Relaxed structures from a DFT study of RuO4 adsorbed on chlorinated monoclinic HfO2(-111), with 2.3 terminal Cl and 6.9 bridging Cl per nm²

They can include metastable forms and reference structures, such as a clean host or a free molecule. Learned potentials proposed many of the starting structures, and made any amorphous part.

A slab (Cl24Hf36O64Ru), relaxed in r2SCAN+rVV10 with the first 42 atoms held:
125
Lattice="11.8704 0 0 -4.9449 11.0328 0 0 0 28" pbc="T T F"
Cl 4.511 2.11 5
Cl -1.092 5.788 5.001
Cl 5.171 9.465 5
Cl -0.351 2.509 5.469
Cl 5.913 6.187 5.468
Cl 0.31 9.863 5.469
Cl 7.944 3.608 5.684
Cl 2.34 7.286 5.684
Cl -3.265 10.963 5.684
Cl 7.888 0.628 5.99
Cl 2.283 4.305 5.99
Cl -3.322 7.982 5.99
O 10.39 0.469 7.192
Hf 9.594 2.335 7.177
O 4.785 4.146 7.191
Hf 3.989 6.012 7.177
O -0.821 7.824 7.192
Hf -1.616 9.69 7.177
Hf 3.752 2.41 7.281
Hf -1.853 6.087 7.281
Hf 4.412 9.765 7.281
O 4.139 0.48 7.472
O -1.466 4.158 7.473
O 4.799 7.835 7.473
Hf 6.124 0.074 7.667
Hf 0.519 3.752 7.667
Hf 6.784 7.429 7.666
O 1.78 2.051 7.759
O 8.045 5.729 7.76
O 2.44 9.406 7.759
Hf 0.452 0.42 7.875
Hf 6.717 4.098 7.874
Hf 1.112 7.775 7.874
O 5.896 2.092 8.122
O 0.29 5.77 8.122
O 6.556 9.447 8.122
O -0.585 2.196 8.509
O 5.681 5.873 8.509
O 0.076 9.551 8.509
O 8.383 2.891 8.671
O 2.777 6.569 8.671
O -2.828 10.246 8.671
O 3.76 2.921 9.389
O -1.846 6.599 9.389
O 4.42 10.276 9.388
O 6.624 0.19 9.748
O 1.02 3.868 9.747
O 7.283 7.545 9.748
O 0.229 0.289 9.986
O 6.495 3.967 9.985
O 0.89 7.644 9.986
Hf 5.439 2.031 10.282
Hf -0.168 5.711 10.284
Hf 6.099 9.387 10.283
O -1.412 4.087 10.45
O 4.192 0.41 10.451
O 4.851 7.764 10.451
Hf -0.273 2.315 10.623
Hf 5.992 5.993 10.623
Hf 0.387 9.671 10.624
Hf 8.528 3.479 10.665
Hf 2.922 7.154 10.668
Hf -2.683 10.832 10.668
O 9.672 1.692 10.828
O 4.066 5.368 10.83
O -1.538 9.047 10.829
Hf 8.43 0.061 10.98
Hf 2.822 3.739 10.98
Hf -2.781 7.418 10.982
O 1.755 1.819 11.296
O 8.02 5.499 11.295
O 2.414 9.175 11.296
O 7.24 1.91 11.513
O 1.632 5.585 11.518
O -3.972 9.264 11.515
O 4.497 2.841 11.884
O -1.108 6.522 11.884
O 5.156 10.197 11.883
O -0.12 2.905 12.642
O 6.141 6.582 12.643
O 0.534 10.26 12.646
O 8.849 3.589 12.747
O 3.239 7.261 12.752
O -2.365 10.941 12.751
O 7.977 0.002 13.142
O 2.372 3.677 13.145
O -3.236 7.356 13.146
Hf 1.547 1.675 13.414
Hf 7.814 5.356 13.413
Hf 2.205 9.033 13.412
O 0.204 0.058 13.503
O 6.474 3.739 13.498
O 0.868 7.413 13.51
Hf 7.737 2.025 13.564
Hf 2.126 5.699 13.572
Hf -3.48 9.378 13.573
O 9.72 1.623 13.805
O 4.11 5.297 13.816
O -1.494 8.977 13.808
Hf 4.502 3.366 13.98
Hf -1.105 7.048 13.994
Hf 5.158 10.724 13.989
O 3.462 1.628 14.123
Hf -1.352 3.445 14.137
O -2.14 5.308 14.114
Hf 4.911 7.12 14.138
O 4.121 8.983 14.113
Hf -0.695 10.797 14.146
Cl 5.991 1.471 15.244
Cl 0.382 5.144 15.268
Cl 6.638 8.82 15.265
Cl 0.311 2.166 15.607
Cl 6.576 5.84 15.608
Cl 0.978 9.527 15.608
Cl 8.59 3.261 15.803
Cl 2.986 6.937 15.814
Cl -2.643 10.607 15.797
Cl 3.771 3.663 16.288
Cl -1.82 7.345 16.289
Cl 4.428 11.023 16.284
O 4.569 0.615 17.82
O 6.392 2.645 18.175
Ru 5.211 1.713 18.93
O 3.994 2.7 19.538
O 5.911 0.863 20.198

A slab (Cl24Hf36O64Ru), relaxed in r2SCAN+rVV10 with the first 42 atoms held:
125
Lattice="11.8704 0 0 -4.9449 11.0328 0 0 0 28" pbc="T T F"
Cl 4.511 2.11 5
Cl -1.092 5.788 5.001
Cl 5.171 9.465 5
Cl -0.351 2.509 5.469
Cl 5.913 6.187 5.468
Cl 0.31 9.863 5.469
Cl 7.944 3.608 5.684
Cl 2.34 7.286 5.684
Cl -3.265 10.963 5.684
Cl 7.888 0.628 5.99
Cl 2.283 4.305 5.99
Cl -3.322 7.982 5.99
O 10.39 0.469 7.192
Hf 9.594 2.335 7.177
O 4.785 4.146 7.191
Hf 3.989 6.012 7.177
O -0.821 7.824 7.192
Hf -1.616 9.69 7.177
Hf 3.752 2.41 7.281
Hf -1.853 6.087 7.281
Hf 4.412 9.765 7.281
O 4.139 0.48 7.472
O -1.466 4.158 7.473
O 4.799 7.835 7.473
Hf 6.124 0.074 7.667
Hf 0.519 3.752 7.667
Hf 6.784 7.429 7.666
O 1.78 2.051 7.759
O 8.045 5.729 7.76
O 2.44 9.406 7.759
Hf 0.452 0.42 7.875
Hf 6.717 4.098 7.874
Hf 1.112 7.775 7.874
O 5.896 2.092 8.122
O 0.29 5.77 8.122
O 6.556 9.447 8.122
O -0.585 2.196 8.509
O 5.681 5.873 8.509
O 0.076 9.551 8.509
O 8.383 2.891 8.671
O 2.777 6.569 8.671
O -2.828 10.246 8.671
O 3.76 2.921 9.387
O -1.846 6.599 9.389
O 4.419 10.276 9.389
O 6.624 0.19 9.748
O 1.019 3.868 9.747
O 7.285 7.545 9.747
O 0.229 0.288 9.986
O 6.495 3.967 9.985
O 0.889 7.645 9.985
Hf 5.439 2.032 10.284
Hf -0.167 5.71 10.284
Hf 6.098 9.388 10.284
O 4.853 7.765 10.45
O 4.191 0.409 10.451
O -1.414 4.087 10.451
Hf -0.274 2.316 10.623
Hf 5.993 5.993 10.623
Hf 0.387 9.67 10.623
Hf 8.527 3.477 10.668
Hf 2.923 7.157 10.665
Hf -2.682 10.831 10.667
O 9.672 1.692 10.828
O 4.067 5.369 10.828
O -1.538 9.045 10.83
Hf 8.429 0.062 10.982
Hf 2.825 3.74 10.979
Hf -2.781 7.415 10.982
O 1.755 1.819 11.294
O 8.02 5.497 11.297
O 2.414 9.176 11.296
O 7.238 1.909 11.517
O 1.635 5.588 11.513
O -3.972 9.262 11.517
O 4.497 2.842 11.883
O -1.109 6.518 11.885
O 5.157 10.199 11.884
O -0.125 2.903 12.644
O 6.144 6.584 12.643
O 0.535 10.259 12.644
O 3.243 7.266 12.747
O 8.844 3.586 12.752
O -2.366 10.938 12.751
O 7.973 0.001 13.147
O 2.372 3.679 13.14
O -3.234 7.355 13.149
Hf 1.547 1.677 13.408
Hf 7.811 5.354 13.414
Hf 2.208 9.033 13.413
O 0.208 0.057 13.507
O 6.47 3.736 13.505
O 0.868 7.415 13.504
Hf 7.729 2.023 13.574
Hf 2.131 5.702 13.564
Hf -3.479 9.377 13.571
O 9.715 1.622 13.807
O 4.114 5.3 13.806
O -1.496 8.976 13.816
Hf 4.496 3.369 13.989
Hf -1.104 7.045 13.992
Hf 5.16 10.725 13.993
O 3.461 1.627 14.113
Hf -1.357 3.442 14.141
O -2.145 5.306 14.123
Hf 4.912 7.122 14.137
O 4.125 8.986 14.115
Hf -0.694 10.798 14.14
Cl 0.386 5.136 15.241
Cl 5.976 1.474 15.269
Cl 6.648 8.82 15.269
Cl 0.314 2.158 15.601
Cl 6.574 5.842 15.609
Cl 0.979 9.528 15.606
Cl 8.576 3.252 15.802
Cl 2.982 6.938 15.803
Cl -2.618 10.611 15.816
Cl 3.749 3.667 16.283
Cl -1.779 7.332 16.303
Cl 4.448 11.023 16.29
O -0.89 4.058 17.91
O 1.431 5.473 18.295
O 1.385 2.766 18.745
Ru 0.499 4.19 18.858
O 0.068 4.462 20.46
